Relaxed structures from a DFT study of an ordered alloy with Mg on 1 of 16 Ge sites in Ge (Fd-3m); neutral Ge15Mg cell of symmetry F-43m, in shear on (111) along [11-2]

They can include metastable forms, forms that only their symmetry keeps from distorting, and reference structures, such as a clean host or a free molecule. Many lattices were held, and may come from another functional.

The crystal with its guest (Ge15Mg), relaxed in r2SCAN with the lattice free:
{"group": "F-43m", "cell": {"a": 11.467}, "sites": [["Ge", "4b", 0, 0, 0.5], ["Ge", "16e", 0.1249, 0.1249, 0.6249], ["Ge", "16e", 0.1283, 0.1283, 0.1283], ["Ge", "24g", 0.0014, 0.25, 0.25], ["Mg", "4a", 0, 0, 0]]}

The crystal with its guest (Ge15Mg), relaxed in r2SCAN with its shear strain held at 1.4% and its other strains free:
{"group": "Cm", "cell": {"a": 13.98, "b": 8.122, "c": 8.158, "beta": 125.51}, "sites": [["Ge", "2a", 0.0012, 0.5, 0.0011], ["Ge", "2a", 0.3723, 0.5, 0.6152], ["Ge", "2a", 0.3723, 0.5, 0.1301], ["Ge", "2a", 0.3751, 0, 0.625], ["Ge", "2a", 0.3752, 0, 0.1255], ["Ge", "2a", 0.4985, 0.5, 0.4984], ["Ge", "2a", 0.5, 0, 0.4998], ["Ge", "4b", 0.1253, 0.2501, 0.6253], ["Ge", "4b", 0.1281, 0.2568, 0.1285], ["Ge", "4b", 0.2499, 0.2514, 0.0012], ["Ge", "4b", 0.2499, 0.2515, 0.4982], ["Mg", "2a", 0.4991, 0.5, 0.9984]]}

The crystal with its guest (Ge15Mg), relaxed in r2SCAN with its shear strain held at 3.5% and its other strains free:
{"group": "Cm", "cell": {"a": 13.887, "b": 8.141, "c": 8.232, "beta": 125.9}, "sites": [["Ge", "2a", 0.0007, 0.5, 0.0002], ["Ge", "2a", 0.3734, 0.5, 0.616], ["Ge", "2a", 0.3735, 0.5, 0.1327], ["Ge", "2a", 0.375, 0, 0.6247], ["Ge", "2a", 0.3752, 0, 0.1259], ["Ge", "2a", 0.4984, 0.5, 0.4984], ["Ge", "2a", 0.4998, 0, 0.4994], ["Ge", "4b", 0.1256, 0.2503, 0.6257], ["Ge", "4b", 0.1279, 0.2571, 0.1289], ["Ge", "4b", 0.2496, 0.2514, 0.0007], ["Ge", "4b", 0.2499, 0.2519, 0.4978], ["Mg", "2a", 0.4978, 0.5, 0.9965]]}

The crystal with its guest (Ge15Mg), relaxed in r2SCAN with its shear strain held at 7% and its other strains free:
{"group": "Cm", "cell": {"a": 13.746, "b": 8.172, "c": 8.358, "beta": 126.66}, "sites": [["Ge", "2a", 0.3748, 0, 0.6242], ["Ge", "2a", 0.3752, 0, 0.1265], ["Ge", "2a", 0.3755, 0.5, 0.1365], ["Ge", "2a", 0.3755, 0.5, 0.6172], ["Ge", "2a", 0.4986, 0.5, 0.4983], ["Ge", "2a", 0.4994, 0, 0.4989], ["Ge", "2a", 0.4996, 0, 0.9988], ["Ge", "4b", 0.1265, 0.2507, 0.6265], ["Ge", "4b", 0.1275, 0.2577, 0.1292], ["Ge", "4b", 0.2491, 0.2516, 0.0001], ["Ge", "4b", 0.2497, 0.2524, 0.4972], ["Mg", "2a", 0.4958, 0.5, 0.9936]]}

The crystal with its guest (Ge15Mg), relaxed in r2SCAN with its shear strain held at 10.5% and its other strains free:
{"group": "Cm", "cell": {"a": 13.619, "b": 8.211, "c": 8.484, "beta": 127.53}, "sites": [["Ge", "2a", 0.3749, 0, 0.6243], ["Ge", "2a", 0.3753, 0, 0.127], ["Ge", "2a", 0.3771, 0.5, 0.1397], ["Ge", "2a", 0.3772, 0.5, 0.6173], ["Ge", "2a", 0.4989, 0, 0.9981], ["Ge", "2a", 0.499, 0, 0.4984], ["Ge", "2a", 0.4992, 0.5, 0.4987], ["Ge", "4b", 0.1268, 0.2575, 0.129], ["Ge", "4b", 0.1276, 0.2512, 0.6276], ["Ge", "4b", 0.2487, 0.2517, 0.9999], ["Ge", "4b", 0.2495, 0.2527, 0.4966], ["Mg", "2a", 0.4933, 0.5, 0.9904]]}

The crystal with its guest (Ge15Mg), relaxed in r2SCAN with its shear strain held at 14% and its other strains free:
{"group": "Cm", "cell": {"a": 13.513, "b": 8.251, "c": 8.613, "beta": 128.53}, "sites": [["Ge", "2a", 0.0002, 0, 0.4994], ["Ge", "2a", 0.3752, 0, 0.6243], ["Ge", "2a", 0.3755, 0, 0.1276], ["Ge", "2a", 0.3786, 0.5, 0.1427], ["Ge", "2a", 0.3787, 0.5, 0.6168], ["Ge", "2a", 0.4983, 0, 0.9976], ["Ge", "2a", 0.4987, 0, 0.4982], ["Ge", "4b", 0.1258, 0.257, 0.1283], ["Ge", "4b", 0.129, 0.2518, 0.629], ["Ge", "4b", 0.2483, 0.2518, 0], ["Ge", "4b", 0.2493, 0.2528, 0.496], ["Mg", "2a", 0.4899, 0.5, 0.9868]]}

The crystal with its guest (Ge15Mg), relaxed in r2SCAN with its shear strain held at 17.5% and its other strains free:
{"group": "Cm", "cell": {"a": 13.424, "b": 8.287, "c": 8.743, "beta": 129.61}, "sites": [["Ge", "2a", 0.0016, 0, 0.5007], ["Ge", "2a", 0.3757, 0, 0.6244], ["Ge", "2a", 0.3759, 0, 0.1282], ["Ge", "2a", 0.3799, 0.5, 0.1457], ["Ge", "2a", 0.3802, 0.5, 0.6161], ["Ge", "2a", 0.4979, 0, 0.9972], ["Ge", "2a", 0.4983, 0, 0.4978], ["Ge", "4b", 0.1247, 0.256, 0.1271], ["Ge", "4b", 0.1308, 0.2524, 0.6308], ["Ge", "4b", 0.248, 0.2518, 0.0002], ["Ge", "4b", 0.249, 0.2528, 0.4954], ["Mg", "2a", 0.4855, 0.5, 0.9827]]}

The crystal with its guest (Ge15Mg), relaxed in r2SCAN with its shear strain held at 21% and its other strains free:
{"group": "Cm", "cell": {"a": 13.349, "b": 8.317, "c": 8.873, "beta": 130.74}, "sites": [["Ge", "2a", 0.003, 0, 0.5019], ["Ge", "2a", 0.3767, 0, 0.6253], ["Ge", "2a", 0.3769, 0, 0.1292], ["Ge", "2a", 0.3808, 0.5, 0.1484], ["Ge", "2a", 0.3815, 0.5, 0.6153], ["Ge", "2a", 0.4977, 0, 0.9972], ["Ge", "2a", 0.4978, 0, 0.4972], ["Ge", "4b", 0.1238, 0.2547, 0.1261], ["Ge", "4b", 0.1328, 0.253, 0.6328], ["Ge", "4b", 0.2474, 0.2516, 0], ["Ge", "4b", 0.2486, 0.2527, 0.4949], ["Mg", "2a", 0.4803, 0.5, 0.978]]}

The crystal with its guest (Ge15Mg), relaxed in r2SCAN with its shear strain held at 24.5% and its other strains free:
{"group": "Cm", "cell": {"a": 13.286, "b": 8.34, "c": 9.004, "beta": 131.9}, "sites": [["Ge", "2a", 0.0044, 0, 0.5036], ["Ge", "2a", 0.3782, 0, 0.6268], ["Ge", "2a", 0.3784, 0, 0.1303], ["Ge", "2a", 0.3812, 0.5, 0.151], ["Ge", "2a", 0.3829, 0.5, 0.6151], ["Ge", "2a", 0.497, 0, 0.4964], ["Ge", "2a", 0.4977, 0, 0.9972], ["Ge", "4b", 0.1232, 0.2531, 0.125], ["Ge", "4b", 0.1351, 0.2536, 0.6349], ["Ge", "4b", 0.2467, 0.2512, 0.9994], ["Ge", "4b", 0.2481, 0.2523, 0.4941], ["Mg", "2a", 0.4741, 0.5, 0.9729]]}

The crystal with its guest (Ge15Mg), relaxed in r2SCAN with its shear strain held at 28% and its other strains free:
{"group": "Cm", "cell": {"a": 13.254, "b": 8.351, "c": 9.142, "beta": 133.14}, "sites": [["Ge", "2a", 0.0062, 0, 0.5058], ["Ge", "2a", 0.3805, 0, 0.6288], ["Ge", "2a", 0.3807, 0, 0.1323], ["Ge", "2a", 0.3815, 0.5, 0.1538], ["Ge", "2a", 0.3842, 0.5, 0.6142], ["Ge", "2a", 0.4962, 0, 0.4956], ["Ge", "2a", 0.4972, 0, 0.9968], ["Ge", "4b", 0.1231, 0.2516, 0.1243], ["Ge", "4b", 0.1379, 0.2542, 0.6374], ["Ge", "4b", 0.2457, 0.2504, 0.9987], ["Ge", "4b", 0.2471, 0.2516, 0.493], ["Mg", "2a", 0.4658, 0.5, 0.9658]]}

The crystal with its guest (Ge15Mg), relaxed in r2SCAN with its shear strain held at 31.5% and its other strains free:
{"group": "Cm", "cell": {"a": 13.238, "b": 8.325, "c": 9.283, "beta": 134.38}, "sites": [["Ge", "2a", 0.0096, 0, 0.5097], ["Ge", "2a", 0.3834, 0.5, 0.1585], ["Ge", "2a", 0.3841, 0, 0.6327], ["Ge", "2a", 0.3842, 0.5, 0.61], ["Ge", "2a", 0.3845, 0, 0.1358], ["Ge", "2a", 0.4956, 0, 0.4954], ["Ge", "2a", 0.4974, 0, 0.9971], ["Ge", "4b", 0.1223, 0.2477, 0.1225], ["Ge", "4b", 0.1426, 0.2553, 0.6425], ["Ge", "4b", 0.2451, 0.2497, 0.9993], ["Ge", "4b", 0.2453, 0.2501, 0.4907], ["Mg", "2a", 0.4507, 0.5, 0.9508]]}

The crystal with its guest (Ge15Mg), relaxed in r2SCAN with its shear strain held at 25.83% and its other strains free:
{"group": "Cm", "cell": {"a": 13.273, "b": 8.349, "c": 9.057, "beta": 132.36}, "sites": [["Ge", "2a", 0.0052, 0, 0.5049], ["Ge", "2a", 0.3789, 0, 0.6274], ["Ge", "2a", 0.3795, 0, 0.1313], ["Ge", "2a", 0.3811, 0.5, 0.1524], ["Ge", "2a", 0.3834, 0.5, 0.6151], ["Ge", "2a", 0.4969, 0, 0.4963], ["Ge", "2a", 0.4979, 0, 0.9973], ["Ge", "4b", 0.1229, 0.2522, 0.1242], ["Ge", "4b", 0.1362, 0.2538, 0.6358], ["Ge", "4b", 0.2465, 0.2508, 0.9992], ["Ge", "4b", 0.2477, 0.2521, 0.4934], ["Mg", "2a", 0.4705, 0.5, 0.9703]]}

The crystal with its guest (Ge15Mg), relaxed in PBEsol with the lattice free:
{"group": "F-43m", "cell": {"a": 11.452}, "sites": [["Ge", "4b", 0, 0, 0.5], ["Ge", "16e", 0.1249, 0.1249, 0.6249], ["Ge", "16e", 0.1285, 0.1285, 0.1285], ["Ge", "24g", 0.0012, 0.25, 0.25], ["Mg", "4a", 0, 0, 0]]}

The crystal with its guest (Ge15Mg), relaxed in PBEsol with its shear strain held at 1.4% and its other strains free:
{"group": "Cm", "cell": {"a": 13.965, "b": 8.114, "c": 8.149, "beta": 125.52}, "sites": [["Ge", "2a", 0.0009, 0.5, 0.0007], ["Ge", "2a", 0.3721, 0.5, 0.6147], ["Ge", "2a", 0.3722, 0.5, 0.1302], ["Ge", "2a", 0.375, 0, 0.6249], ["Ge", "2a", 0.3751, 0, 0.1255], ["Ge", "2a", 0.4988, 0.5, 0.4987], ["Ge", "2a", 0.4999, 0, 0.4998], ["Ge", "4b", 0.1252, 0.2502, 0.6253], ["Ge", "4b", 0.1284, 0.2572, 0.1288], ["Ge", "4b", 0.2499, 0.2513, 0.0009], ["Ge", "4b", 0.2499, 0.2514, 0.4985], ["Mg", "2a", 0.4992, 0.5, 0.9986]]}

The crystal with its guest (Ge15Mg), relaxed in PBEsol with its shear strain held at 3.5% and its other strains free:
{"group": "Cm", "cell": {"a": 13.874, "b": 8.131, "c": 8.224, "beta": 125.92}, "sites": [["Ge", "2a", 0.0004, 0.5, 0.9999], ["Ge", "2a", 0.3732, 0.5, 0.615], ["Ge", "2a", 0.3735, 0.5, 0.1328], ["Ge", "2a", 0.375, 0, 0.6248], ["Ge", "2a", 0.3751, 0, 0.1259], ["Ge", "2a", 0.4989, 0.5, 0.4987], ["Ge", "2a", 0.4996, 0, 0.4993], ["Ge", "4b", 0.1257, 0.2505, 0.6259], ["Ge", "4b", 0.1282, 0.2574, 0.1292], ["Ge", "4b", 0.2496, 0.2513, 0.0006], ["Ge", "4b", 0.2498, 0.2517, 0.498], ["Mg", "2a", 0.4977, 0.5, 0.9962]]}

The crystal with its guest (Ge15Mg), relaxed in PBEsol with its shear strain held at 7% and its other strains free:
{"group": "Cm", "cell": {"a": 13.743, "b": 8.157, "c": 8.354, "beta": 126.69}, "sites": [["Ge", "2a", 0.375, 0.5, 0.6152], ["Ge", "2a", 0.3751, 0, 0.6247], ["Ge", "2a", 0.3753, 0.5, 0.1375], ["Ge", "2a", 0.3755, 0, 0.1266], ["Ge", "2a", 0.4992, 0, 0.4987], ["Ge", "2a", 0.4996, 0, 0.9988], ["Ge", "2a", 0.4997, 0.5, 0.4995], ["Ge", "4b", 0.127, 0.2511, 0.6271], ["Ge", "4b", 0.1276, 0.2569, 0.1292], ["Ge", "4b", 0.2492, 0.2514, 0.0002], ["Ge", "4b", 0.2496, 0.2521, 0.497], ["Mg", "2a", 0.4939, 0.5, 0.9919]]}

The crystal with its guest (Ge15Mg), relaxed in PBEsol with its shear strain held at 10.5% and its other strains free:
{"group": "Cm", "cell": {"a": 13.622, "b": 8.194, "c": 8.482, "beta": 127.59}, "sites": [["Ge", "2a", 0.0009, 0, 0.5003], ["Ge", "2a", 0.3754, 0, 0.6249], ["Ge", "2a", 0.3758, 0, 0.1274], ["Ge", "2a", 0.3765, 0.5, 0.6142], ["Ge", "2a", 0.3769, 0.5, 0.141], ["Ge", "2a", 0.499, 0, 0.9981], ["Ge", "2a", 0.499, 0, 0.4984], ["Ge", "4b", 0.1267, 0.2563, 0.1287], ["Ge", "4b", 0.1285, 0.2518, 0.6288], ["Ge", "4b", 0.2488, 0.2515, 0.0004], ["Ge", "4b", 0.2493, 0.2521, 0.4963], ["Mg", "2a", 0.4901, 0.5, 0.9872]]}

The crystal with its guest (Ge15Mg), relaxed in PBEsol with its shear strain held at 14% and its other strains free:
{"group": "Cm", "cell": {"a": 13.512, "b": 8.226, "c": 8.607, "beta": 128.6}, "sites": [["Ge", "2a", 0.0027, 0, 0.5025], ["Ge", "2a", 0.3762, 0, 0.6254], ["Ge", "2a", 0.3768, 0, 0.1283], ["Ge", "2a", 0.3774, 0.5, 0.1451], ["Ge", "2a", 0.3782, 0.5, 0.6143], ["Ge", "2a", 0.4988, 0, 0.9976], ["Ge", "2a", 0.4989, 0, 0.4981], ["Ge", "4b", 0.1253, 0.2548, 0.1272], ["Ge", "4b", 0.1306, 0.2526, 0.6304], ["Ge", "4b", 0.2482, 0.251, 0.0001], ["Ge", "4b", 0.2492, 0.2521, 0.4952], ["Mg", "2a", 0.4844, 0.5, 0.9829]]}

The crystal with its guest (Ge15Mg), relaxed in PBEsol with its shear strain held at 17.5% and its other strains free:
{"group": "Cm", "cell": {"a": 13.432, "b": 8.242, "c": 8.742, "beta": 129.67}, "sites": [["Ge", "2a", 0.0053, 0, 0.5055], ["Ge", "2a", 0.3773, 0, 0.6262], ["Ge", "2a", 0.3782, 0.5, 0.1498], ["Ge", "2a", 0.3783, 0, 0.1296], ["Ge", "2a", 0.3799, 0.5, 0.6133], ["Ge", "2a", 0.4983, 0, 0.4975], ["Ge", "2a", 0.4987, 0, 0.9974], ["Ge", "4b", 0.1243, 0.2523, 0.1257], ["Ge", "4b", 0.1332, 0.2537, 0.6327], ["Ge", "4b", 0.2477, 0.2506, 0], ["Ge", "4b", 0.2487, 0.252, 0.4938], ["Mg", "2a", 0.4763, 0.5, 0.9762]]}

The crystal with its guest (Ge15Mg), relaxed in PBEsol with its shear strain held at 24.5% and its other strains free:
{"group": "Cm", "cell": {"a": 13.295, "b": 8.157, "c": 9.005, "beta": 131.92}, "sites": [["Ge", "2a", 0.0077, 0.5, 0.0034], ["Ge", "2a", 0.023, 0, 0.5284], ["Ge", "2a", 0.3734, 0.5, 0.1718], ["Ge", "2a", 0.3847, 0, 0.6343], ["Ge", "2a", 0.3879, 0.5, 0.6161], ["Ge", "2a", 0.3908, 0, 0.1377], ["Ge", "2a", 0.4975, 0, 0.4963], ["Ge", "4b", 0.1146, 0.2296, 0.1121], ["Ge", "4b", 0.1479, 0.2604, 0.6431], ["Ge", "4b", 0.2465, 0.2452, 0.0003], ["Ge", "4b", 0.2482, 0.2507, 0.4839], ["Mg", "2a", 0.4207, 0.5, 0.9333]]}

The crystal with its guest (Ge15Mg), relaxed in PBEsol with its shear strain held at 22.75% and its other strains free:
{"group": "Cm", "cell": {"a": 13.334, "b": 8.232, "c": 8.943, "beta": 131.37}, "sites": [["Ge", "2a", 0.0023, 0.5, 0], ["Ge", "2a", 0.013, 0, 0.5156], ["Ge", "2a", 0.3771, 0.5, 0.1605], ["Ge", "2a", 0.3817, 0, 0.631], ["Ge", "2a", 0.3821, 0.5, 0.611], ["Ge", "2a", 0.3844, 0, 0.134], ["Ge", "2a", 0.4978, 0, 0.4969], ["Ge", "4b", 0.1204, 0.2425, 0.1199], ["Ge", "4b", 0.1404, 0.2565, 0.6386], ["Ge", "4b", 0.247, 0.2481, 0], ["Ge", "4b", 0.2477, 0.2505, 0.4893], ["Mg", "2a", 0.4504, 0.5, 0.9554]]}

The crystal with its guest (Ge15Mg), relaxed in PBEsol with its shear strain held at 21% and its other strains free:
{"group": "Cm", "cell": {"a": 13.359, "b": 8.249, "c": 8.873, "beta": 130.8}, "sites": [["Ge", "2a", 0.0003, 0.5, 0.9987], ["Ge", "2a", 0.0097, 0, 0.5108], ["Ge", "2a", 0.3779, 0.5, 0.1558], ["Ge", "2a", 0.3796, 0, 0.6287], ["Ge", "2a", 0.3813, 0.5, 0.6116], ["Ge", "2a", 0.3814, 0, 0.1318], ["Ge", "2a", 0.4978, 0, 0.497], ["Ge", "4b", 0.1222, 0.2472, 0.1227], ["Ge", "4b", 0.1373, 0.2553, 0.6361], ["Ge", "4b", 0.2472, 0.2493, 0], ["Ge", "4b", 0.2482, 0.2513, 0.4916], ["Mg", "2a", 0.4624, 0.5, 0.9648]]}

The crystal with its guest (Ge15Mg), relaxed in RPBE with the lattice free:
{"group": "F-43m", "cell": {"a": 11.749}, "sites": [["Ge", "4b", 0, 0, 0.5], ["Ge", "16e", 0.1249, 0.1249, 0.3751], ["Ge", "16e", 0.1283, 0.1283, 0.8717], ["Ge", "24g", 0.0016, 0.25, 0.75], ["Mg", "4a", 0, 0, 0]]}

The crystal with its guest (Ge15Mg), relaxed in RPBE with its shear strain held at 1.4% and its other strains free:
{"group": "Cm", "cell": {"a": 14.319, "b": 8.318, "c": 8.355, "beta": 125.52}, "sites": [["Ge", "2a", 0.0013, 0.5, 0.0011], ["Ge", "2a", 0.3724, 0.5, 0.6156], ["Ge", "2a", 0.3725, 0.5, 0.1299], ["Ge", "2a", 0.375, 0, 0.6248], ["Ge", "2a", 0.3751, 0, 0.1255], ["Ge", "2a", 0.4983, 0.5, 0.4983], ["Ge", "2a", 0.4999, 0, 0.4998], ["Ge", "4b", 0.1252, 0.2502, 0.6252], ["Ge", "4b", 0.1281, 0.2568, 0.1285], ["Ge", "4b", 0.2499, 0.2516, 0.0013], ["Ge", "4b", 0.2499, 0.2517, 0.4982], ["Mg", "2a", 0.4993, 0.5, 0.9987]]}

The crystal with its guest (Ge15Mg), relaxed in RPBE with its shear strain held at 3.5% and its other strains free:
{"group": "Cm", "cell": {"a": 14.226, "b": 8.336, "c": 8.433, "beta": 125.91}, "sites": [["Ge", "2a", 0.0008, 0.5, 0.0004], ["Ge", "2a", 0.3735, 0.5, 0.6162], ["Ge", "2a", 0.3737, 0.5, 0.1325], ["Ge", "2a", 0.375, 0, 0.6247], ["Ge", "2a", 0.3752, 0, 0.126], ["Ge", "2a", 0.4982, 0.5, 0.4982], ["Ge", "2a", 0.4997, 0, 0.4995], ["Ge", "4b", 0.1256, 0.2504, 0.6256], ["Ge", "4b", 0.128, 0.2571, 0.1289], ["Ge", "4b", 0.2496, 0.2515, 0.0008], ["Ge", "4b", 0.2499, 0.252, 0.4978], ["Mg", "2a", 0.4979, 0.5, 0.9965]]}

The crystal with its guest (Ge15Mg), relaxed in RPBE with its shear strain held at 7% and its other strains free:
{"group": "Cm", "cell": {"a": 14.104, "b": 8.376, "c": 8.574, "beta": 126.68}, "sites": [["Ge", "2a", 0.3749, 0, 0.6244], ["Ge", "2a", 0.3752, 0, 0.1266], ["Ge", "2a", 0.3754, 0.5, 0.6169], ["Ge", "2a", 0.3756, 0.5, 0.1364], ["Ge", "2a", 0.4984, 0.5, 0.4983], ["Ge", "2a", 0.4994, 0, 0.499], ["Ge", "2a", 0.4998, 0, 0.9992], ["Ge", "4b", 0.1264, 0.2507, 0.6264], ["Ge", "4b", 0.1276, 0.2575, 0.1291], ["Ge", "4b", 0.2492, 0.2517, 0.0003], ["Ge", "4b", 0.2497, 0.2524, 0.4972], ["Mg", "2a", 0.4955, 0.5, 0.9932]]}

The crystal with its guest (Ge15Mg), relaxed in RPBE with its shear strain held at 10.5% and its other strains free:
{"group": "Cm", "cell": {"a": 13.959, "b": 8.402, "c": 8.696, "beta": 127.54}, "sites": [["Ge", "2a", 0.375, 0, 0.6242], ["Ge", "2a", 0.3755, 0, 0.1272], ["Ge", "2a", 0.377, 0.5, 0.617], ["Ge", "2a", 0.3772, 0.5, 0.1399], ["Ge", "2a", 0.4991, 0, 0.4986], ["Ge", "2a", 0.4991, 0, 0.9983], ["Ge", "2a", 0.4992, 0.5, 0.4988], ["Ge", "4b", 0.1268, 0.2572, 0.1289], ["Ge", "4b", 0.1276, 0.2513, 0.6276], ["Ge", "4b", 0.2488, 0.2517, 0.0001], ["Ge", "4b", 0.2494, 0.2527, 0.4966], ["Mg", "2a", 0.4926, 0.5, 0.9897]]}

The crystal with its guest (Ge15Mg), relaxed in RPBE with its shear strain held at 14% and its other strains free:
{"group": "Cm", "cell": {"a": 13.851, "b": 8.446, "c": 8.83, "beta": 128.49}, "sites": [["Ge", "2a", 0.0001, 0, 0.4995], ["Ge", "2a", 0.3754, 0, 0.6245], ["Ge", "2a", 0.3759, 0, 0.1279], ["Ge", "2a", 0.3783, 0.5, 0.1428], ["Ge", "2a", 0.3786, 0.5, 0.6169], ["Ge", "2a", 0.4988, 0, 0.4983], ["Ge", "2a", 0.4988, 0, 0.998], ["Ge", "4b", 0.1259, 0.2566, 0.1284], ["Ge", "4b", 0.129, 0.2518, 0.6288], ["Ge", "4b", 0.2483, 0.2515, 0.9998], ["Ge", "4b", 0.2493, 0.2528, 0.496], ["Mg", "2a", 0.4892, 0.5, 0.9863]]}

The crystal with its guest (Ge15Mg), relaxed in RPBE with its shear strain held at 17.5% and its other strains free:
{"group": "Cm", "cell": {"a": 13.757, "b": 8.484, "c": 8.964, "beta": 129.54}, "sites": [["Ge", "2a", 0.0012, 0, 0.5007], ["Ge", "2a", 0.3761, 0, 0.625], ["Ge", "2a", 0.3767, 0, 0.1287], ["Ge", "2a", 0.3788, 0.5, 0.1456], ["Ge", "2a", 0.3799, 0.5, 0.6165], ["Ge", "2a", 0.4984, 0, 0.4978], ["Ge", "2a", 0.4988, 0, 0.998], ["Ge", "4b", 0.1251, 0.2555, 0.1274], ["Ge", "4b", 0.1306, 0.2523, 0.6302], ["Ge", "4b", 0.2478, 0.2512, 0.9995], ["Ge", "4b", 0.2491, 0.2527, 0.4954], ["Mg", "2a", 0.4849, 0.5, 0.9826]]}

The crystal with its guest (Ge15Mg), relaxed in RPBE with its shear strain held at 21% and its other strains free:
{"group": "Cm", "cell": {"a": 13.675, "b": 8.509, "c": 9.095, "beta": 130.67}, "sites": [["Ge", "2a", 0.0028, 0, 0.5025], ["Ge", "2a", 0.3774, 0, 0.6262], ["Ge", "2a", 0.3782, 0, 0.1299], ["Ge", "2a", 0.3792, 0.5, 0.1485], ["Ge", "2a", 0.381, 0.5, 0.6155], ["Ge", "2a", 0.4979, 0, 0.4973], ["Ge", "2a", 0.4989, 0, 0.9981], ["Ge", "4b", 0.1241, 0.2538, 0.1261], ["Ge", "4b", 0.1329, 0.2529, 0.6324], ["Ge", "4b", 0.2473, 0.2507, 0.9992], ["Ge", "4b", 0.2486, 0.2523, 0.4946], ["Mg", "2a", 0.4788, 0.5, 0.9776]]}

The crystal with its guest (Ge15Mg), relaxed in RPBE with its shear strain held at 28% and its other strains free:
{"group": "Cm", "cell": {"a": 13.588, "b": 8.533, "c": 9.371, "beta": 133.14}, "sites": [["Ge", "2a", 0.0005, 0.5, 0.9999], ["Ge", "2a", 0.0081, 0, 0.5084], ["Ge", "2a", 0.3794, 0.5, 0.1549], ["Ge", "2a", 0.3823, 0.5, 0.6109], ["Ge", "2a", 0.3824, 0, 0.6314], ["Ge", "2a", 0.3835, 0, 0.1341], ["Ge", "2a", 0.4969, 0, 0.4964], ["Ge", "4b", 0.1222, 0.2477, 0.1227], ["Ge", "4b", 0.1396, 0.2547, 0.6389], ["Ge", "4b", 0.246, 0.2489, 0.9991], ["Ge", "4b", 0.247, 0.2504, 0.492], ["Mg", "2a", 0.4573, 0.5, 0.9584]]}

The crystal with its guest (Ge15Mg), relaxed in RPBE with its shear strain held at 31.5% and its other strains free:
{"group": "Cm", "cell": {"a": 13.563, "b": 8.47, "c": 9.511, "beta": 134.38}, "sites": [["Ge", "2a", 0.0036, 0.5, 0.0035], ["Ge", "2a", 0.0154, 0, 0.5156], ["Ge", "2a", 0.3817, 0.5, 0.1619], ["Ge", "2a", 0.3827, 0.5, 0.6042], ["Ge", "2a", 0.3885, 0, 0.6384], ["Ge", "2a", 0.3888, 0, 0.1389], ["Ge", "2a", 0.4968, 0, 0.4965], ["Ge", "4b", 0.1181, 0.2383, 0.1181], ["Ge", "4b", 0.1476, 0.257, 0.6474], ["Ge", "4b", 0.2454, 0.2478, 0.0013], ["Ge", "4b", 0.2456, 0.2481, 0.4888], ["Mg", "2a", 0.4291, 0.5, 0.9298]]}

The crystal with its guest (Ge15Mg), relaxed in RPBE with its shear strain held at 24.5% and its other strains free:
{"group": "Cm", "cell": {"a": 13.624, "b": 8.532, "c": 9.233, "beta": 131.87}, "sites": [["Ge", "2a", 0.0046, 0, 0.5045], ["Ge", "2a", 0.3792, 0, 0.6281], ["Ge", "2a", 0.3793, 0.5, 0.1512], ["Ge", "2a", 0.3801, 0, 0.1315], ["Ge", "2a", 0.3818, 0.5, 0.614], ["Ge", "2a", 0.4975, 0, 0.4968], ["Ge", "2a", 0.4996, 0, 0.9989], ["Ge", "4b", 0.1234, 0.2515, 0.1247], ["Ge", "4b", 0.1356, 0.2535, 0.635], ["Ge", "4b", 0.2467, 0.25, 0.9989], ["Ge", "4b", 0.248, 0.2516, 0.4936], ["Mg", "2a", 0.4707, 0.5, 0.9706]]}

The crystal (Ge), relaxed in RPBE with its shear strain held at 22.61% and its other strains free:
{"group": "C2/m", "cell": {"a": 6.791, "b": 4.22, "c": 4.547, "beta": 131.37}, "sites": [["Ge", "4i", 0.1177, 0.5, 0.8668]]}
